Relaxed structures: Im-3m Na(110) on Imma Zn2SnO4(010) [spinel (110)]

4 cells of Na(110) on 1 of Zn2SnO4(010), with [1-10] along [100]; the film is strained by +3.5% and +1.1% in the plane and −2.1% along its normal. The learned potential PET-MAD placed the film on the substrate, for up to three pairs of terminations. DFT then relaxed up to 6 Å on each side of the interface, with the rest of the substrate held and the rest of the film rigid, and the same atoms of each slab alone.

The strained slab of Im-3m Na(110) alone (Na16), relaxed in r2SCAN+rVV10:
16
Lattice="5.9844 0 0 0 8.6596 0 0 0 22.4" pbc="T T F"
Na 1.458 2.149 6.88
Na 4.446 4.311 6.897
Na 1.455 6.473 6.885
Na 4.449 8.64 6.886
Na 4.457 2.143 9.731
Na 1.461 4.31 9.732
Na 4.453 6.481 9.735
Na 1.462 8.645 9.728
Na 1.445 2.154 12.627
Na 4.437 4.319 12.627
Na 1.445 6.484 12.627
Na 4.437 8.649 12.627
Na 4.438 2.158 15.519
Na 1.445 4.323 15.519
Na 4.438 6.488 15.519
Na 1.445 8.652 15.519

The interface (Na16O64Sn16Zn32), relaxed in r2SCAN+rVV10:
128
Lattice="5.9844 0 0 0 8.6596 0 0 0 48" pbc="T T F"
O 0.005 2.157 6.945
O 2.995 2.173 6.941
O 2.994 6.004 7.035
O 0.005 6.984 7.038
Sn 0.003 0.271 7.182
Sn 2.993 4.059 7.181
Zn 1.502 6.497 8.421
Zn 4.493 6.492 8.419
O 1.439 0.024 8.659
O 4.549 0.022 8.656
Zn 2.995 1.258 8.674
Zn 0.001 3.07 8.677
O 1.557 4.306 8.656
O 4.429 4.306 8.657
O 2.991 6.412 9.973
O 5.983 6.577 9.973
Sn 2.993 4.396 10.197
Sn 0 8.593 10.197
O 0 1.984 10.312
O 2.993 2.345 10.309
Zn 1.499 2.163 11.727
Zn 4.491 2.166 11.728
O 1.59 4.351 11.738
O 4.395 4.352 11.738
Zn 0.001 5.582 11.697
Zn 2.993 7.408 11.697
O 1.402 8.638 11.737
O 4.583 8.639 11.737
O 0 2.038 13.18
O 2.992 2.292 13.18
Sn 0 0 13.285
Sn 2.992 4.33 13.285
O 2.992 6.368 13.391
O 0 6.622 13.391
Zn 2.992 1.222 14.844
Zn 0 3.108 14.844
O 1.593 4.335 14.844
O 4.391 4.335 14.844
Zn 1.496 6.495 14.844
Zn 4.488 6.495 14.844
O 1.399 8.654 14.844
O 4.585 8.654 14.844
O 2.992 6.368 16.298
O 0 6.622 16.298
Sn 0 0 16.403
Sn 2.992 4.33 16.403
O 0 2.038 16.509
O 2.992 2.292 16.509
O 1.399 0.006 17.962
O 4.585 0.006 17.962
Zn 1.496 2.165 17.962
Zn 4.488 2.165 17.962
O 1.593 4.324 17.962
O 4.391 4.324 17.962
Zn 0 5.552 17.962
Zn 2.992 7.438 17.962
O 0 2.038 19.416
O 2.992 2.292 19.416
Sn 0 0 19.521
Sn 2.992 4.33 19.521
O 2.992 6.368 19.627
O 0 6.622 19.627
Zn 2.992 1.222 21.08
Zn 0 3.108 21.08
O 1.593 4.335 21.08
O 4.391 4.335 21.08
Zn 1.496 6.495 21.08
Zn 4.488 6.495 21.08
O 1.399 8.654 21.08
O 4.585 8.654 21.08
O 2.992 6.368 22.534
O 0 6.622 22.534
Sn 0 0 22.639
Sn 2.992 4.33 22.639
O 0 2.038 22.745
O 2.992 2.292 22.745
O 1.399 0.006 24.198
O 4.585 0.006 24.198
Zn 1.496 2.165 24.198
Zn 4.488 2.165 24.198
O 1.593 4.324 24.198
O 4.391 4.324 24.198
Zn 0 5.552 24.198
Zn 2.992 7.438 24.198
O 0 2.04 25.648
O 2.992 2.291 25.647
Sn 0 0.01 25.761
Sn 2.992 4.32 25.761
O 2.992 6.361 25.844
O 0 6.629 25.844
Zn 1.496 6.495 27.239
Zn 4.488 6.495 27.239
Zn 2.992 1.203 27.264
Zn 0 3.127 27.265
O 1.6 4.341 27.34
O 4.384 4.341 27.34
O 1.391 8.65 27.34
O 4.593 8.65 27.34
O 2.992 6.35 28.7
O 0 6.64 28.7
Sn 0 0.007 28.945
O 2.991 2.265 28.95
Sn 2.991 4.323 28.945
O 0 2.065 28.952
Zn 5.984 5.182 29.873
Zn 2.992 7.806 29.876
Zn 1.497 2.164 30.314
Zn 4.486 2.164 30.312
O 1.439 0.097 30.439
O 4.544 0.099 30.439
O 1.552 4.232 30.439
O 4.432 4.231 30.439
Na 2.992 4.999 32.09
Na 5.983 7.987 32.09
Na 2.99 0.691 32.448
Na 0 3.64 32.444
Na 5.969 1.09 35.312
Na 2.977 3.233 35.311
Na 5.968 5.561 35.336
Na 2.976 7.419 35.332
Na 2.964 1.079 38.324
Na 5.956 3.244 38.324
Na 2.964 5.408 38.324
Na 5.956 7.573 38.324
Na 5.956 1.083 41.216
Na 2.964 3.248 41.216
Na 5.956 5.412 41.216
Na 2.964 7.577 41.216
